Relaxed surfaces of RhPd2Te3 (Pnma)

Miller indices refer to the conventional cell with roughly a = 5.7 Å, b = 4.1 Å, c = 21.5 Å. A slab's termination, or an adsorbate's site, needn't be the most stable one. Unless it was free, the lattice is the bulk crystal's, which may come from another functional.

A (001) slab (8 Pd, 4 Rh and 12 Te atoms), relaxed in RPBE with the first 12 atoms held:
24
Lattice="4.1903 0 0 0 5.7993 0 0 0 34.9371" pbc="T T F"
Te 3.143 1.477 6.031
Pd 1.048 0.014 7.181
Pd 1.048 2.899 7.263
Te 3.143 4.392 8.353
Te 1.048 1.361 9.66
Rh 3.143 0.004 10.823
Pd 3.143 2.898 10.882
Te 1.048 4.484 12.029
Te 3.143 1.315 13.247
Pd 1.048 2.901 14.394
Rh 1.048 5.795 14.452
Te 3.143 4.438 15.616
Te 1.048 1.38 16.844
Pd 3.143 2.87 18.038
Pd 3.143 5.768 18.162
Te 1.048 4.271 19.372
Te 3.143 1.478 20.596
Rh 1.048 2.858 21.738
Pd 1.048 5.765 21.836
Te 3.143 4.14 22.89
Te 1.048 1.465 24.225
Rh 3.143 2.888 25.21
Pd 3.143 5.733 25.28
Te 1.048 4.168 26.428

A (001) slab with H added as an adsorbate (1 H, 16 Pd, 8 Rh and 24 Te atoms), relaxed in RPBE with the first 24 atoms held:
49
Lattice="4.1903 5.7993 0 -4.1903 5.7993 0 0 0 34.9371" pbc="T T F"
Te -1.048 1.477 6.031
Te -1.048 7.277 6.031
Pd -3.143 5.814 7.181
Pd 1.048 5.814 7.181
Pd 1.048 2.899 7.263
Pd 1.048 8.698 7.263
Te -1.048 4.392 8.353
Te 3.143 4.392 8.353
Te -3.143 7.161 9.66
Te 1.048 7.161 9.66
Rh -1.048 5.803 10.823
Rh 3.143 5.803 10.823
Pd -1.048 2.898 10.882
Pd -1.048 8.697 10.882
Te -3.143 4.484 12.029
Te 1.048 4.484 12.029
Te -1.048 7.114 13.247
Te 3.143 7.114 13.247
Pd 1.048 2.901 14.394
Pd 1.048 8.701 14.394
Rh -3.143 5.795 14.452
Rh 1.048 5.795 14.452
Te -1.048 4.438 15.616
Te 3.143 4.438 15.616
Te -3.135 7.19 16.84
Te 1.04 7.19 16.84
Pd -1.048 2.879 18.025
Pd 3.143 5.78 18.146
Pd -1.048 8.679 18.07
Pd -1.048 5.774 18.173
Te 1.044 4.274 19.369
Te 1.051 10.073 19.369
Te -1.048 1.493 20.578
Te -1.048 7.28 20.596
Rh 1.005 2.846 21.736
Rh 1.09 8.645 21.736
Pd -3.237 5.745 21.851
Pd 1.142 5.745 21.851
Te -1.048 4.185 22.898
Te -1.048 9.897 22.9
Te 0.994 1.471 24.206
Te 1.102 7.271 24.206
Rh -1.048 2.934 25.206
Pd 3.143 5.668 25.292
Rh -1.048 8.585 25.341
Pd -1.048 5.753 25.447
H -1.048 7.319 26.446
Te 1.06 4.132 26.489
Te 1.035 9.931 26.489

A (001) slab with H added as an adsorbate (1 H, 16 Pd, 8 Rh and 24 Te atoms), relaxed in RPBE with the first 24 atoms held:
49
Lattice="4.1903 5.7993 0 -4.1903 5.7993 0 0 0 34.9371" pbc="T T F"
Te 1.048 4.201 5.994
Te 1.048 10 5.994
Pd -1.048 5.782 7.139
Pd 3.143 5.782 7.139
Rh -1.048 2.929 7.211
Rh -1.048 8.728 7.211
Te 1.048 1.514 8.226
Te 1.048 7.314 8.226
Te -1.048 4.215 9.507
Te -1.048 10.014 9.507
Rh 1.048 2.896 10.713
Pd -3.143 5.801 10.654
Pd 1.048 5.801 10.654
Rh 1.048 8.695 10.713
Te -1.048 1.538 11.876
Te -1.048 7.338 11.876
Te 1.048 4.298 13.081
Te 1.048 10.098 13.081
Pd -1.048 5.791 14.286
Pd 3.143 5.791 14.286
Pd -1.048 2.891 14.411
Pd -1.048 8.69 14.411
Te -3.143 7.198 15.616
Te 1.048 7.198 15.616
Te -1.054 4.449 16.843
Te 3.149 4.449 16.843
Pd 1.048 2.918 18.046
Rh -3.143 5.816 18.014
Rh 1.048 5.808 18.005
Pd 1.048 8.716 18.06
Te -1.043 7.128 19.206
Te 3.138 7.128 19.206
Te -3.143 4.502 20.442
Te 1.048 4.49 20.424
Pd -0.992 2.912 21.644
Pd -1.104 8.711 21.644
Rh -1.001 5.819 21.652
Rh 3.096 5.819 21.652
Te -3.143 7.128 22.766
Te 1.048 7.227 22.75
Te -0.986 4.407 24.071
Te 3.082 4.407 24.071
Pd 1.048 2.847 25.167
Pd 1.048 5.874 25.228
Pd -3.143 5.766 25.348
Pd 1.048 8.743 25.311
H 1.048 10.137 26.333
Te -1.041 1.462 26.459
Te -1.054 7.261 26.459

A (001) slab with H added as an adsorbate (1 H, 16 Pd, 8 Rh and 24 Te atoms), relaxed in RPBE with the first 24 atoms held:
49
Lattice="4.1903 5.7993 0 -4.1903 5.7993 0 0 0 34.9371" pbc="T T F"
Te 1.048 4.201 5.994
Te 1.048 10 5.994
Pd -1.048 5.782 7.139
Pd 3.143 5.782 7.139
Rh -1.048 2.929 7.211
Rh -1.048 8.728 7.211
Te 1.048 1.514 8.226
Te 1.048 7.314 8.226
Te -1.048 4.215 9.507
Te -1.048 10.014 9.507
Rh 1.048 2.896 10.713
Pd -3.143 5.801 10.654
Pd 1.048 5.801 10.654
Rh 1.048 8.695 10.713
Te -1.048 1.538 11.876
Te -1.048 7.338 11.876
Te 1.048 4.298 13.081
Te 1.048 10.098 13.081
Pd -1.048 5.791 14.286
Pd 3.143 5.791 14.286
Pd -1.048 2.891 14.411
Pd -1.048 8.69 14.411
Te -3.143 7.198 15.616
Te 1.048 7.198 15.616
Te -1.048 4.436 16.834
Te 3.143 4.434 16.837
Rh -3.148 5.79 17.995
Rh 1.053 5.79 17.995
Pd 1.037 2.897 18.067
Pd 1.059 8.696 18.067
Te -1.048 7.091 19.177
Te 3.143 7.098 19.217
Te -3.141 4.47 20.431
Te 1.046 4.47 20.431
Pd -1.048 8.687 21.513
Pd -1.048 2.902 21.648
Rh -1.048 5.815 21.575
Rh 3.143 5.775 21.669
Te -3.145 7.164 22.742
Te 1.05 7.164 22.742
Te -1.048 4.436 24.062
Te 3.143 4.37 24.062
Pd 0.939 2.92 25.156
Pd -3.235 5.812 25.245
Pd 1.14 5.812 25.245
Pd 1.156 8.719 25.156
Te -1.048 1.482 26.438
Te -1.048 7.299 26.385
H -1.048 7.18 28.087

A (001) slab with S added as an adsorbate (16 Pd, 8 Rh, 1 S and 24 Te atoms), relaxed in RPBE with the first 24 atoms held:
49
Lattice="4.1903 5.7993 0 -4.1903 5.7993 0 0 0 34.9371" pbc="T T F"
Te -1.048 1.477 6.031
Te -1.048 7.277 6.031
Pd -3.143 5.814 7.181
Pd 1.048 5.814 7.181
Pd 1.048 2.899 7.263
Pd 1.048 8.698 7.263
Te -1.048 4.392 8.353
Te 3.143 4.392 8.353
Te -3.143 7.161 9.66
Te 1.048 7.161 9.66
Rh -1.048 5.803 10.823
Rh 3.143 5.803 10.823
Pd -1.048 2.898 10.882
Pd -1.048 8.697 10.882
Te -3.143 4.484 12.029
Te 1.048 4.484 12.029
Te -1.048 7.114 13.247
Te 3.143 7.114 13.247
Pd 1.048 2.901 14.394
Pd 1.048 8.701 14.394
Rh -3.143 5.795 14.452
Rh 1.048 5.795 14.452
Te -1.048 4.438 15.616
Te 3.143 4.438 15.616
Te -3.13 7.205 16.841
Te 1.043 7.207 16.818
Pd -1.042 2.899 18.026
Pd 3.162 5.802 18.148
Pd -1.034 8.707 18.061
Pd -1.06 5.802 18.169
Te 1.046 4.338 19.331
Te 1.064 10.076 19.379
Te -1.048 1.543 20.573
Te -1.039 7.33 20.587
Rh 1.019 2.918 21.657
Pd -3.231 5.792 21.833
Pd 1.076 5.779 21.815
Rh 1.11 8.667 21.799
Te -1.014 9.917 22.932
Te -1.079 4.296 23.011
Te 0.991 1.627 24.038
Te 1.143 7.265 24.206
Pd 3.522 5.639 25.182
Rh -1.025 2.82 25.288
Rh -0.98 8.57 25.284
Pd -1.548 5.729 25.43
Te 1.06 9.739 26.601
Te 1.029 3.507 26.839
S -1.61 7.37 27.238

A (001) slab with S added as an adsorbate (16 Pd, 8 Rh, 1 S and 24 Te atoms), relaxed in RPBE with the first 24 atoms held:
49
Lattice="4.1903 5.7993 0 -4.1903 5.7993 0 0 0 34.9371" pbc="T T F"
Te -1.048 1.477 6.031
Te -1.048 7.277 6.031
Pd -3.143 5.814 7.181
Pd 1.048 5.814 7.181
Pd 1.048 2.899 7.263
Pd 1.048 8.698 7.263
Te -1.048 4.392 8.353
Te 3.143 4.392 8.353
Te -3.143 7.161 9.66
Te 1.048 7.161 9.66
Rh -1.048 5.803 10.823
Rh 3.143 5.803 10.823
Pd -1.048 2.898 10.882
Pd -1.048 8.697 10.882
Te -3.143 4.484 12.029
Te 1.048 4.484 12.029
Te -1.048 7.114 13.247
Te 3.143 7.114 13.247
Pd 1.048 2.901 14.394
Pd 1.048 8.701 14.394
Rh -3.143 5.795 14.452
Rh 1.048 5.795 14.452
Te -1.048 4.438 15.616
Te 3.143 4.438 15.616
Te -3.128 7.197 16.836
Te 1.033 7.197 16.836
Pd -1.048 2.89 18
Pd -1.048 8.688 18.086
Pd -1.048 5.783 18.188
Pd 3.143 5.793 18.153
Te 1.048 4.295 19.36
Te 1.047 10.095 19.36
Te -1.048 1.556 20.56
Te -1.048 7.301 20.597
Rh 0.994 2.886 21.738
Rh 1.101 8.685 21.738
Pd -3.341 5.768 21.846
Pd 1.246 5.768 21.846
Te -1.048 4.289 22.921
Te -1.048 9.856 22.942
Te 0.95 1.512 24.169
Te 1.145 7.312 24.169
Rh -1.048 2.956 25.196
Pd 3.143 5.707 25.246
Rh -1.048 8.655 25.403
Pd -1.048 5.752 25.454
Te 1.037 4.198 26.512
Te 1.058 9.997 26.512
S -1.048 7.277 27.226

A (001) slab (16 Pd, 8 Rh and 24 Te atoms), relaxed in RPBE with the first 24 atoms held:
48
Lattice="4.1903 5.7993 0 -4.1903 5.7993 0 0 0 34.9371" pbc="T T F"
Te -1.048 1.477 6.031
Te -1.048 7.277 6.031
Pd -3.143 5.814 7.181
Pd 1.048 5.814 7.181
Pd 1.048 2.899 7.263
Pd 1.048 8.698 7.263
Te -1.048 4.392 8.353
Te 3.143 4.392 8.353
Te -3.143 7.161 9.66
Te 1.048 7.161 9.66
Rh -1.048 5.803 10.823
Rh 3.143 5.803 10.823
Pd -1.048 2.898 10.882
Pd -1.048 8.697 10.882
Te -3.143 4.484 12.029
Te 1.048 4.484 12.029
Te -1.048 7.114 13.247
Te 3.143 7.114 13.247
Pd 1.048 2.901 14.394
Pd 1.048 8.701 14.394
Rh -3.143 5.795 14.452
Rh 1.048 5.795 14.452
Te -1.048 4.438 15.616
Te 3.143 4.438 15.616
Te -3.143 7.185 16.845
Te 1.047 7.185 16.846
Pd -1.048 2.88 18.041
Pd -1.047 8.679 18.04
Pd -1.048 5.775 18.154
Pd 3.142 5.775 18.155
Te 1.047 4.274 19.37
Te 1.048 10.073 19.37
Te -1.047 1.475 20.595
Te -1.048 7.275 20.595
Rh 1.048 2.85 21.733
Rh 1.048 8.649 21.734
Pd -3.145 5.757 21.834
Pd 1.045 5.757 21.833
Te -1.047 4.13 22.889
Te -1.047 9.929 22.889
Te -3.144 7.245 24.226
Te 1.046 7.246 24.226
Rh -1.047 2.871 25.208
Rh -1.048 8.671 25.207
Pd -1.053 5.717 25.289
Pd 3.135 5.716 25.29
Te 1.046 4.148 26.429
Te 1.046 9.945 26.427
